Relaxed structures from a DFT study of these cases:
- a regular C-C bond with added O near the interface of SiO2 on the polar faces of 4H-SiC (model 4)
- a regular C-C bond near the interface of SiO2 on the polar faces of 4H-SiC (model 4)

They can include metastable forms and reference structures, such as a clean host or a free molecule. Learned potentials proposed many of the starting structures, and made any amorphous part.

A periodic cell (C92H8O63Si118), relaxed in r2SCAN:
281
Lattice="11.0972 0 0 -0.4268 11.089 0 -0.2095 -0.4619 25.8273" pbc="T T T"
C 8.885 4.114 0.646
C 10.211 9.21 0.554
C 1.645 0.388 0.707
C 9.737 1.118 0.717
C 6.712 1.911 0.686
C 0.762 3.324 0.708
C 7.176 9.958 0.686
C 4.18 10.66 0.739
C 3.768 2.569 0.827
C 5.921 4.71 0.809
C 2.946 5.527 0.776
C -0.044 6.273 0.759
C 8.045 7.026 0.789
C 5.07 7.73 0.824
C 2.181 8.555 0.762
Si 6.314 0.147 1.254
Si 0.351 1.603 1.341
Si 8.45 2.366 1.297
Si 10.594 4.563 1.34
Si 1.679 6.781 1.302
Si 9.769 7.515 1.306
Si 0.803 9.742 1.307
Si 8.919 10.454 1.257
Si 3.348 0.836 1.373
Si 2.479 3.811 1.354
Si 7.628 5.298 1.371
Si 4.644 6 1.36
Si 6.77 8.233 1.381
Si 5.445 3.05 1.514
Si 3.841 8.966 1.51
C 6.349 0.124 3.194
C 0.363 1.594 3.232
C 8.47 2.344 3.212
C 10.603 4.552 3.235
C 1.663 6.784 3.217
C 9.766 7.519 3.215
C 0.796 9.721 3.212
C 8.913 10.458 3.181
C 3.354 0.842 3.263
C 5.477 3.054 3.349
C 2.49 3.807 3.254
C 7.625 5.288 3.262
C 4.656 6.012 3.263
C 6.777 8.252 3.264
C 3.81 8.981 3.344
Si 9.75 1.101 3.839
Si -0.052 6.286 3.845
Si 10.184 9.234 3.845
Si 7.203 9.983 3.844
Si 1.642 0.358 3.863
Si 6.779 1.828 3.885
Si 3.759 2.568 3.91
Si 0.783 3.319 3.868
Si 8.904 4.056 3.873
Si 5.925 4.793 3.91
Si 2.933 5.536 3.863
Si 8.063 7.02 3.869
Si 5.086 7.738 3.909
Si 2.076 8.493 3.878
Si 4.229 10.723 3.891
C 9.75 1.101 5.742
C -0.058 6.278 5.739
C 10.182 9.238 5.738
C 7.201 9.984 5.743
C 1.644 0.362 5.753
C 6.778 1.833 5.776
C 3.774 2.572 5.785
C 0.787 3.316 5.756
C 8.906 4.051 5.763
C 5.925 4.793 5.785
C 2.931 5.536 5.752
C 8.056 7.015 5.757
C 5.075 7.749 5.781
C 2.071 8.496 5.759
C 4.223 10.721 5.773
Si 8.054 0.608 6.405
Si 5.069 1.348 6.416
Si 2.066 2.09 6.398
Si 10.184 2.82 6.399
Si 7.206 3.558 6.411
Si 4.21 4.299 6.395
Si 1.22 5.042 6.376
Si 9.333 5.779 6.382
Si 6.348 6.518 6.403
Si 3.358 7.261 6.386
Si 0.362 8.004 6.38
Si 8.474 8.747 6.377
Si 5.501 9.483 6.397
Si 2.506 10.224 6.385
Si 10.603 10.963 6.377
C -0.069 -0.12 8.269
C 8.049 0.613 8.309
C 5.07 1.343 8.314
C 2.071 2.097 8.288
C 10.188 2.82 8.309
C 7.208 3.56 8.311
C 4.214 4.292 8.281
C 1.223 5.042 8.264
C 9.327 5.778 8.275
C 6.336 6.518 8.284
C 3.358 7.261 8.273
C 0.359 8.005 8.274
C 8.466 8.747 8.271
C 5.501 9.482 8.293
C 2.507 10.225 8.274
Si 1.644 0.37 8.883
Si 9.751 1.095 8.943
Si 3.782 2.571 8.921
Si 0.799 3.332 8.929
Si 8.918 4.058 8.937
Si 5.917 4.791 8.91
Si 2.935 5.527 8.882
Si -0.06 6.267 8.883
Si 8.039 7.016 8.885
Si 5.062 7.759 8.909
Si 2.078 8.496 8.883
Si 10.17 9.247 8.885
Si 7.203 9.98 8.936
Si 4.215 10.699 8.927
Si 6.772 1.843 8.954
C 1.64 0.372 10.745
C 2.944 5.518 10.749
C 3.782 2.549 10.816
C 0.808 3.342 10.84
C 8.925 4.064 10.843
C 5.911 4.791 10.791
C -0.057 6.265 10.756
C 8.031 7.018 10.753
C 5.062 7.763 10.799
C 2.075 8.491 10.758
C 10.165 9.25 10.761
C 7.2 9.989 10.842
C 4.215 10.682 10.822
C 9.745 1.096 10.853
C 6.766 1.853 10.863
Si 1.66 6.751 11.342
Si 9.753 7.509 11.324
Si 0.785 9.736 11.344
Si 3.342 0.808 11.418
Si 0.371 1.602 11.421
Si 2.545 3.803 11.44
Si 7.619 5.295 11.408
Si 4.634 6.037 11.392
Si 6.773 8.26 11.43
Si 6.334 0.122 11.491
Si 8.478 2.349 11.503
Si 5.459 3.082 11.461
Si 10.631 4.579 11.505
Si 3.758 8.954 11.467
Si 8.906 10.449 11.518
C 9.743 7.496 13.139
C 1.673 6.724 13.179
C 0.768 9.733 13.18
C 3.289 0.62 13.283
C 0.369 1.61 13.28
C 7.615 5.309 13.288
C 4.627 6.049 13.265
C 6.783 8.265 13.326
C 6.308 0.134 13.399
C 8.45 2.367 13.426
C 5.361 3.143 13.385
C 2.665 3.801 13.357
C 3.736 8.891 13.432
C 10.668 4.597 13.511
C 8.91 10.424 13.55
H 3.533 1.566 13.718
Si 8.108 7.036 13.823
Si 1.582 0.302 13.87
Si 5.901 4.872 13.899
Si 2.931 5.586 13.888
Si -0.006 6.472 13.939
Si 5.102 7.707 13.934
Si 1.873 8.422 13.925
Si 10.312 9.074 13.947
Si 9.773 1.122 14.013
Si 6.709 1.885 14.048
Si 0.894 3.288 14
Si 8.88 4.121 14.037
Si 4.171 10.612 13.97
C 3.94 3.192 14.064
Si 7.127 9.964 14.08
O 3.861 2.89 15.239
C 0.362 8.002 15.161
O 8.431 7.004 15.436
O 1.438 0.386 15.515
O 5.753 4.985 15.523
O 2.824 5.583 15.516
O 10.036 1.227 15.644
O 0.878 3.008 15.63
O 5.371 7.548 15.559
O 4.204 10.55 15.609
O 6.934 1.943 15.663
O 8.615 4.378 15.657
O 6.763 9.902 15.713
Si 0.46 1.522 16.182
H 0.368 8.05 16.242
Si 8.471 5.777 16.504
Si 5.646 6.263 16.532
Si 5.42 10.203 16.626
Si 2.917 5.553 17.131
Si 6.694 1.866 17.257
O 7.076 6.081 17.334
O 9.812 5.772 17.392
O 4.34 6.294 17.494
O 6.119 0.4 17.555
O 5.589 2.965 17.638
O 1.465 6.162 17.553
O 0.569 1.446 17.767
O 4.898 9.18 17.794
O 3.187 4.164 17.916
O 8.008 1.948 18.223
Si -0.008 6.244 18.245
O -0.36 7.791 18.597
Si 4.461 3.48 18.664
Si 0.235 0.897 19.242
O 10.486 10.405 19.176
Si 4.579 9.642 19.331
O 3.911 -0.261 19.447
O 3.757 2.292 19.457
O 0.066 5.262 19.551
Si -0.021 8.976 19.644
O 5.337 4.362 19.732
O 10.118 1.816 19.814
Si 8.493 1.971 19.784
O 1.582 9.023 19.779
O 5.944 10.071 20.025
O 1.585 0.969 20.133
Si 3.205 0.988 20.18
O 2.271 6.489 20.246
O 4.038 8.395 20.223
O 7.891 3.387 20.35
Si 2.536 8.043 20.644
O 7.993 0.772 20.773
Si 1.104 5.47 20.758
Si 6.422 3.901 20.857
O 8.229 9.258 20.936
O 10.574 8.511 21.115
Si 7.07 10.361 21.103
O 1.827 4.167 21.4
O 5.808 2.597 21.589
O 3.65 1.091 21.748
O 8.587 6.745 21.735
Si 9.146 8.263 21.806
O 6.553 5.134 21.893
O 0.405 6.186 22.033
O 2.147 8.225 22.224
Si 4.575 2.164 22.517
O 6.559 10.08 22.619
Si 7.498 6.104 22.758
Si 2.452 4.378 22.902
O 3.792 3.513 22.961
Si 1.392 7.03 23.038
O 2.617 5.958 23.31
O 6.642 7.377 23.381
O 9.176 8.571 23.412
Si 6.252 8.944 23.739
O 5.206 1.538 23.883
O 8.248 5.176 23.901
O 7.654 2.547 24.048
O 4.644 9.027 23.951
O 2.971 -0.348 24.14
O 1.005 1.433 24.107
O 10.121 3.245 24.093
O 1.469 3.932 24.08
O -0.022 10.062 24.075
O 0.324 7.468 24.178
Si 10.369 8.683 24.515
Si 8.655 3.727 24.58
Si 1.475 0.003 24.678
Si 0.476 2.845 24.689
Si 6.272 2.272 24.858
Si 3.468 9.622 24.873
O 7.042 9.462 25.06
O 5.742 3.833 25.218
O 2.453 8.325 25.199
H 9.533 0.666 25.444
H 2.773 5.075 25.513
H -0.257 5.794 25.491
H 7.795 6.564 25.526
H 3.625 2.12 25.561
H 4.803 7.274 25.558

A periodic cell (C92H8O63Si118, charge +1, net moment 1 μB), relaxed in r2SCAN:
281
Lattice="11.0972 0 0 -0.4268 11.089 0 -0.2095 -0.4619 25.8273" pbc="T T T"
C 8.873 4.121 0.645
C 10.199 9.214 0.554
C 1.631 0.393 0.706
C 9.723 1.123 0.716
C 6.701 1.918 0.69
C 0.749 3.33 0.706
C 7.163 9.963 0.69
C 4.167 10.667 0.74
C 3.755 2.576 0.825
C 5.908 4.717 0.807
C 2.931 5.536 0.775
C -0.059 6.28 0.759
C 8.031 7.034 0.79
C 5.057 7.738 0.825
C 2.168 8.562 0.761
Si 6.302 0.153 1.253
Si 0.337 1.609 1.336
Si 8.438 2.373 1.296
Si 2.465 3.819 1.348
Si 10.581 4.57 1.336
Si 1.664 6.79 1.299
Si 9.754 7.521 1.306
Si 0.789 9.748 1.306
Si 8.906 10.46 1.255
Si 3.334 0.843 1.369
Si 7.614 5.306 1.367
Si 4.63 6.008 1.356
Si 6.756 8.239 1.383
Si 5.431 3.059 1.51
Si 3.827 8.973 1.51
C 6.334 0.132 3.196
C 0.347 1.602 3.229
C 8.455 2.354 3.211
C 10.586 4.563 3.232
C 1.645 6.794 3.217
C 9.748 7.527 3.217
C 0.778 9.727 3.212
C 8.896 10.465 3.183
C 3.338 0.85 3.262
C 5.461 3.064 3.347
C 2.474 3.817 3.251
C 7.608 5.299 3.261
C 4.639 6.022 3.262
C 6.759 8.26 3.268
C 3.793 8.989 3.346
Si 9.734 1.108 3.833
Si -0.07 6.296 3.841
Si 10.167 9.242 3.844
Si 7.186 9.99 3.843
Si 1.625 0.364 3.855
Si 6.764 1.838 3.877
Si 3.742 2.578 3.901
Si 0.765 3.33 3.858
Si 8.887 4.067 3.865
Si 5.909 4.803 3.903
Si 2.915 5.547 3.856
Si 8.045 7.029 3.869
Si 5.068 7.747 3.909
Si 2.059 8.502 3.877
Si 4.212 10.73 3.887
C 1.624 0.366 5.747
C 9.731 1.109 5.738
C 0.762 3.329 5.746
C 2.91 5.55 5.748
C -0.077 6.29 5.742
C 10.163 9.247 5.742
C 7.181 9.991 5.748
C 6.761 1.844 5.771
C 3.753 2.583 5.779
C 8.885 4.065 5.759
C 5.907 4.807 5.782
C 8.037 7.026 5.764
C 5.055 7.76 5.788
C 2.053 8.507 5.764
C 4.204 10.728 5.774
Si 8.035 0.616 6.395
Si 5.051 1.357 6.4
Si 2.036 2.097 6.371
Si 10.158 2.831 6.384
Si 7.186 3.571 6.398
Si 4.189 4.316 6.378
Si 1.2 5.054 6.367
Si 9.316 5.791 6.381
Si 6.329 6.531 6.403
Si 3.338 7.272 6.387
Si 0.344 8.015 6.38
Si 8.456 8.757 6.38
Si 5.48 9.492 6.402
Si 2.489 10.234 6.384
Si 10.584 10.972 6.371
C 11.007 -0.11 8.27
C 8.028 0.619 8.303
C 5.049 1.356 8.301
C 2.027 2.104 8.252
C 10.152 2.831 8.294
C 7.185 3.575 8.303
C 4.191 4.31 8.264
C 1.202 5.054 8.262
C 9.309 5.792 8.283
C 6.316 6.534 8.295
C 3.338 7.272 8.283
C 0.343 8.019 8.282
C 8.448 8.759 8.283
C 5.477 9.493 8.312
C 2.49 10.238 8.284
Si 3.733 2.582 8.846
Si 1.622 0.384 8.873
Si 9.727 1.106 8.93
Si 6.757 1.854 8.925
Si 0.758 3.34 8.896
Si 8.893 4.072 8.928
Si 5.895 4.804 8.892
Si 2.914 5.538 8.878
Si -0.074 6.281 8.885
Si 8.022 7.028 8.892
Si 5.038 7.768 8.923
Si 2.061 8.509 8.892
Si 10.155 9.261 8.888
Si 7.182 9.991 8.939
Si 4.195 10.72 8.934
C 1.619 0.391 10.745
C 3.7 2.567 10.702
C 9.716 1.106 10.848
C 6.753 1.872 10.847
C 0.745 3.348 10.796
C 8.897 4.083 10.85
C 5.89 4.795 10.793
C 2.923 5.523 10.759
C -0.064 6.284 10.768
C 8.016 7.03 10.77
C 5.036 7.767 10.835
C 2.065 8.507 10.778
C 10.159 9.268 10.773
C 7.179 10.005 10.858
C 4.197 10.72 10.857
Si 5.374 3.061 11.301
Si 9.748 7.528 11.329
Si 3.314 0.868 11.402
Si 0.341 1.613 11.402
Si 2.462 3.8 11.382
Si 7.596 5.307 11.416
Si 4.617 6.023 11.412
Si 1.657 6.762 11.365
Si 6.755 8.272 11.437
Si 0.783 9.759 11.355
Si 6.332 0.16 11.499
Si 8.469 2.368 11.496
Si 10.604 4.6 11.49
Si 3.744 8.99 11.486
Si 8.893 10.46 11.515
C 4.889 2.915 13.083
C 9.774 7.535 13.149
C 1.726 6.707 13.217
C 0.832 9.797 13.201
C 3.316 0.988 13.326
C 0.356 1.613 13.263
C 2.524 3.678 13.288
C 7.632 5.339 13.312
C 4.644 5.982 13.312
C 6.773 8.276 13.337
C 6.348 0.223 13.432
C 8.557 2.394 13.438
C 10.652 4.64 13.516
C 3.742 9 13.468
C 8.915 10.43 13.555
C 3.589 2.539 13.708
Si 8.137 7.083 13.831
Si 1.63 0.397 13.874
Si 2.937 5.445 13.898
Si 1.905 8.443 13.945
Si 9.832 1.105 14.011
O 5.907 3.179 14.042
Si 0.811 3.295 13.972
Si 0.022 6.501 13.951
Si 5.085 7.741 13.96
Si 10.353 9.117 13.955
Si 4.173 10.793 14.005
Si 8.911 4.171 14.063
Si 5.997 4.972 14.06
Si 7.138 9.964 14.092
Si 7.02 1.8 14.201
H 3.712 2.594 14.795
C 0.387 8.033 15.169
O 8.432 7.048 15.447
O 1.501 0.451 15.525
O 2.882 5.409 15.528
O 10.078 1.203 15.644
O 0.876 3.027 15.612
O 5.755 5.073 15.646
O 5.333 7.609 15.587
O 4.246 10.706 15.647
O 8.577 4.431 15.677
O 6.758 9.889 15.712
O 7.224 1.81 15.788
Si 0.481 1.544 16.201
H 0.389 8.086 16.251
Si 8.463 5.84 16.536
Si 5.63 6.381 16.625
Si 5.44 10.214 16.65
Si 2.935 5.513 17.142
Si 6.814 1.805 17.355
O 9.811 5.797 17.403
O 7.084 6.207 17.383
O 5.616 2.866 17.537
O 1.468 6.089 17.528
O 4.292 6.359 17.531
O 6.24 0.342 17.633
O 0.564 1.482 17.786
O 4.892 9.173 17.786
O 3.294 4.121 17.881
Si 0.011 6.239 18.25
O 8.066 1.977 18.352
Si 4.559 3.427 18.635
O -0.292 7.801 18.571
O 10.526 10.408 19.174
Si 0.276 0.897 19.265
Si 4.606 9.622 19.343
O 3.95 -0.272 19.438
O 3.84 2.272 19.455
O 5.491 4.304 19.647
O 0.067 5.265 19.558
Si 0.012 8.975 19.646
O 1.61 9.04 19.804
O 10.183 1.8 19.904
Si 8.566 1.971 19.91
O 5.979 10.047 20.022
O 1.643 0.974 20.116
Si 3.258 0.977 20.181
O 2.266 6.493 20.238
O 4.058 8.379 20.233
O 7.987 3.39 20.48
Si 2.551 8.039 20.66
O 8.018 0.759 20.839
Si 1.105 5.473 20.77
Si 6.481 3.891 20.882
O 8.252 9.253 20.94
O 10.583 8.48 21.096
Si 7.087 10.341 21.123
O 1.836 4.168 21.397
O 5.825 2.596 21.583
O 3.687 1.077 21.747
O 8.577 6.735 21.73
Si 9.158 8.244 21.804
O 6.531 5.146 21.891
O 0.411 6.183 22.046
O 2.16 8.214 22.237
Si 4.595 2.163 22.517
O 6.554 10.061 22.624
Si 7.488 6.107 22.762
O 3.808 3.513 22.941
Si 2.462 4.37 22.901
Si 1.4 7.023 23.056
O 2.624 5.948 23.318
O 6.63 7.373 23.386
O 9.183 8.552 23.408
Si 6.239 8.936 23.749
O 5.214 1.537 23.884
O 8.233 5.18 23.902
O 7.654 2.551 24.05
O 4.631 9.03 23.954
O 2.962 -0.337 24.14
O 0.969 1.425 24.104
O 10.12 3.271 24.089
O 1.487 3.909 24.077
O -0.022 10.049 24.07
O 0.326 7.458 24.189
Si 10.368 8.674 24.518
Si 8.65 3.735 24.581
Si 1.461 0.003 24.675
Si 0.467 2.847 24.685
Si 6.272 2.278 24.863
Si 3.456 9.63 24.873
O 7.034 9.456 25.064
O 5.734 3.837 25.216
O 2.442 8.332 25.2
H 9.518 0.671 25.443
H 2.758 5.086 25.512
H -0.274 5.802 25.492
H 7.78 6.576 25.527
H 3.613 2.127 25.558
H 4.79 7.283 25.559

A periodic cell (C92H8O63Si118, charge +2), relaxed in r2SCAN:
281
Lattice="11.0972 0 0 -0.4268 11.089 0 -0.2095 -0.4619 25.8273" pbc="T T T"
C 8.871 4.121 0.643
C 10.199 9.213 0.553
C 1.63 0.393 0.704
C 9.723 1.124 0.713
C 6.7 1.919 0.689
C 0.747 3.33 0.704
C 7.163 9.962 0.683
C 4.167 10.667 0.738
C 3.754 2.576 0.822
C 5.907 4.715 0.802
C 2.931 5.536 0.773
C -0.06 6.28 0.757
C 8.03 7.035 0.788
C 5.056 7.737 0.823
C 2.169 8.562 0.756
Si 6.3 0.156 1.251
Si 0.335 1.61 1.333
Si 8.437 2.375 1.293
Si 2.461 3.819 1.345
Si 10.578 4.57 1.333
Si 1.661 6.791 1.296
Si 9.753 7.523 1.304
Si 0.786 9.75 1.303
Si 8.906 10.461 1.252
Si 3.332 0.844 1.366
Si 7.613 5.308 1.365
Si 4.627 6.009 1.355
Si 6.754 8.241 1.381
Si 5.428 3.058 1.509
Si 3.827 8.976 1.509
C 6.333 0.132 3.194
C 0.346 1.601 3.228
C 8.454 2.353 3.21
C 2.472 3.817 3.249
C 10.584 4.562 3.231
C 1.644 6.794 3.215
C 9.746 7.527 3.216
C 0.778 9.726 3.209
C 8.895 10.465 3.181
C 3.337 0.849 3.26
C 5.459 3.064 3.346
C 7.607 5.299 3.259
C 4.638 6.021 3.26
C 6.758 8.26 3.267
C 3.792 8.989 3.345
Si 9.733 1.107 3.831
Si -0.071 6.294 3.84
Si 10.166 9.24 3.842
Si 7.186 9.989 3.842
Si 1.624 0.363 3.853
Si 6.764 1.837 3.875
Si 3.741 2.576 3.899
Si 0.764 3.329 3.856
Si 8.887 4.066 3.864
Si 5.908 4.802 3.902
Si 2.914 5.545 3.854
Si 8.045 7.027 3.868
Si 5.069 7.744 3.909
Si 2.058 8.5 3.876
Si 4.212 10.729 3.886
C 1.622 0.365 5.746
C 9.728 1.109 5.739
C 0.76 3.329 5.745
C 2.909 5.55 5.747
C -0.079 6.29 5.741
C 10.161 9.246 5.742
C 6.759 1.844 5.771
C 3.751 2.582 5.779
C 8.883 4.065 5.759
C 5.905 4.806 5.783
C 8.035 7.026 5.765
C 5.054 7.759 5.788
C 2.052 8.507 5.764
C 7.18 9.991 5.75
C 4.203 10.728 5.774
Si 8.032 0.616 6.395
Si 5.05 1.356 6.396
Si 2.033 2.097 6.367
Si 10.156 2.83 6.382
Si 7.184 3.57 6.396
Si 4.187 4.315 6.375
Si 1.199 5.054 6.365
Si 9.315 5.79 6.38
Si 6.329 6.529 6.403
Si 3.337 7.272 6.385
Si 0.343 8.015 6.379
Si 8.455 8.756 6.379
Si 5.48 9.492 6.4
Si 2.487 10.233 6.381
Si 10.582 10.971 6.369
C 2.022 2.104 8.25
C 11.004 -0.11 8.27
C 8.025 0.62 8.309
C 5.046 1.355 8.301
C 10.149 2.831 8.295
C 7.183 3.574 8.306
C 4.189 4.309 8.264
C 1.2 5.054 8.261
C 9.308 5.792 8.284
C 6.314 6.531 8.302
C 3.337 7.272 8.282
C 0.342 8.019 8.282
C 8.447 8.758 8.285
C 5.476 9.492 8.312
C 2.488 10.238 8.283
Si 3.728 2.581 8.835
Si 1.619 0.384 8.868
Si 9.726 1.107 8.929
Si 6.751 1.855 8.922
Si 0.755 3.341 8.891
Si 8.892 4.072 8.927
Si 5.891 4.8 8.889
Si 2.912 5.539 8.874
Si -0.075 6.282 8.883
Si 8.023 7.027 8.892
Si 5.036 7.768 8.921
Si 2.06 8.508 8.89
Si 10.154 9.261 8.887
Si 7.181 9.989 8.938
Si 4.194 10.718 8.929
C 1.617 0.392 10.744
C 3.692 2.566 10.694
C 9.713 1.108 10.85
C 0.743 3.35 10.796
C 5.885 4.793 10.807
C 2.922 5.525 10.758
C -0.064 6.285 10.769
C 8.016 7.029 10.772
C 5.037 7.768 10.835
C 2.065 8.507 10.779
C 10.159 9.269 10.775
C 6.746 1.87 10.862
C 8.896 4.083 10.853
C 7.18 10.004 10.859
C 4.197 10.718 10.856
Si 5.354 3.056 11.288
Si 9.749 7.529 11.33
Si 3.313 0.864 11.388
Si 0.34 1.615 11.398
Si 2.459 3.804 11.37
Si 7.6 5.308 11.418
Si 4.611 6.029 11.41
Si 1.656 6.765 11.365
Si 6.756 8.271 11.438
Si 0.784 9.759 11.353
Si 6.332 0.151 11.497
Si 8.471 2.371 11.5
Si 10.605 4.602 11.489
Si 3.744 8.988 11.485
Si 8.894 10.46 11.515
C 4.867 2.903 13.118
C 1.729 6.711 13.218
C 9.782 7.539 13.152
C 0.844 9.803 13.202
C 3.337 0.987 13.317
C 0.363 1.618 13.261
C 2.539 3.691 13.281
C 7.643 5.342 13.315
C 4.645 5.985 13.307
C 6.779 8.277 13.339
C 6.351 0.219 13.429
C 8.561 2.397 13.442
C 10.66 4.643 13.518
C 3.746 8.999 13.469
C 8.922 10.433 13.558
C 3.586 2.543 13.737
Si 8.147 7.089 13.839
Si 1.631 0.403 13.875
Si 2.94 5.459 13.906
Si 9.842 1.105 14.016
O 5.876 3.175 14.016
Si 0.814 3.295 13.976
Si 0.028 6.506 13.958
Si 5.093 7.748 13.965
Si 1.91 8.445 13.952
Si 10.36 9.122 13.962
Si 4.186 10.783 14.012
Si 8.918 4.171 14.075
Si 6.01 5.013 14.065
Si 7.148 9.96 14.098
Si 7.04 1.775 14.205
H 3.692 2.59 14.827
C 0.394 8.039 15.174
O 1.517 0.463 15.521
O 2.887 5.406 15.53
O 8.437 7.048 15.452
O 10.09 1.207 15.645
O 0.889 3.03 15.61
O 5.759 5.064 15.645
O 5.341 7.599 15.587
O 4.251 10.71 15.65
O 8.579 4.431 15.68
O 6.758 9.891 15.712
O 7.207 1.827 15.787
Si 0.493 1.549 16.211
H 0.395 8.092 16.256
Si 8.469 5.84 16.545
Si 5.632 6.375 16.634
Si 5.443 10.216 16.66
Si 2.932 5.511 17.151
Si 6.808 1.815 17.364
O 9.817 5.794 17.404
O 7.085 6.2 17.384
O 5.603 2.869 17.535
O 1.466 6.091 17.522
O 4.293 6.356 17.532
O 6.247 0.347 17.633
O 0.576 1.482 17.79
O 4.893 9.172 17.786
O 3.288 4.119 17.884
O 8.066 1.992 18.348
Si 0.014 6.24 18.258
Si 4.552 3.425 18.643
O -0.291 7.802 18.569
O 10.526 10.408 19.172
Si 0.276 0.895 19.272
Si 4.605 9.618 19.348
O 3.951 -0.275 19.437
O 3.836 2.268 19.457
O 5.489 4.303 19.648
O 0.069 5.261 19.558
Si 0.013 8.975 19.648
O 1.612 9.039 19.804
O 10.182 1.803 19.898
Si 8.565 1.977 19.91
O 5.982 10.042 20.018
O 1.642 0.969 20.123
Si 3.257 0.971 20.185
O 2.263 6.491 20.235
O 4.058 8.374 20.233
O 7.986 3.394 20.481
Si 2.55 8.036 20.66
O 8.014 0.762 20.831
Si 1.107 5.468 20.772
Si 6.479 3.891 20.885
O 8.258 9.259 20.939
O -0.513 8.475 21.095
Si 7.088 10.342 21.119
O 1.841 4.165 21.398
O 5.824 2.594 21.583
O 3.688 1.071 21.749
O 8.572 6.736 21.725
Si 9.158 8.243 21.8
O 6.526 5.146 21.894
O 0.411 6.178 22.048
O 2.159 8.212 22.237
Si 4.595 2.159 22.517
O 6.553 10.063 22.621
Si 7.485 6.108 22.759
O 3.81 3.508 22.946
Si 2.466 4.368 22.902
Si 1.401 7.019 23.055
O 2.627 5.946 23.32
O 6.631 7.374 23.389
O 9.182 8.546 23.407
Si 6.24 8.937 23.743
O 5.213 1.533 23.886
O 8.231 5.182 23.902
O 7.653 2.551 24.049
O 4.633 9.028 23.956
O 2.961 -0.337 24.14
O 0.966 1.425 24.102
O 10.12 3.274 24.088
O 1.49 3.909 24.08
O -0.023 10.047 24.069
O 0.329 7.456 24.191
Si 10.369 8.67 24.512
Si 8.649 3.737 24.574
Si 1.459 0.003 24.67
Si 0.467 2.848 24.68
Si 6.271 2.277 24.859
Si 3.456 9.631 24.868
O 7.032 9.462 25.063
O 5.734 3.837 25.217
O 2.441 8.333 25.201
H 9.517 0.671 25.44
H 2.757 5.087 25.509
H -0.274 5.802 25.489
H 7.78 6.574 25.524
H 3.612 2.126 25.556
H 4.789 7.282 25.557
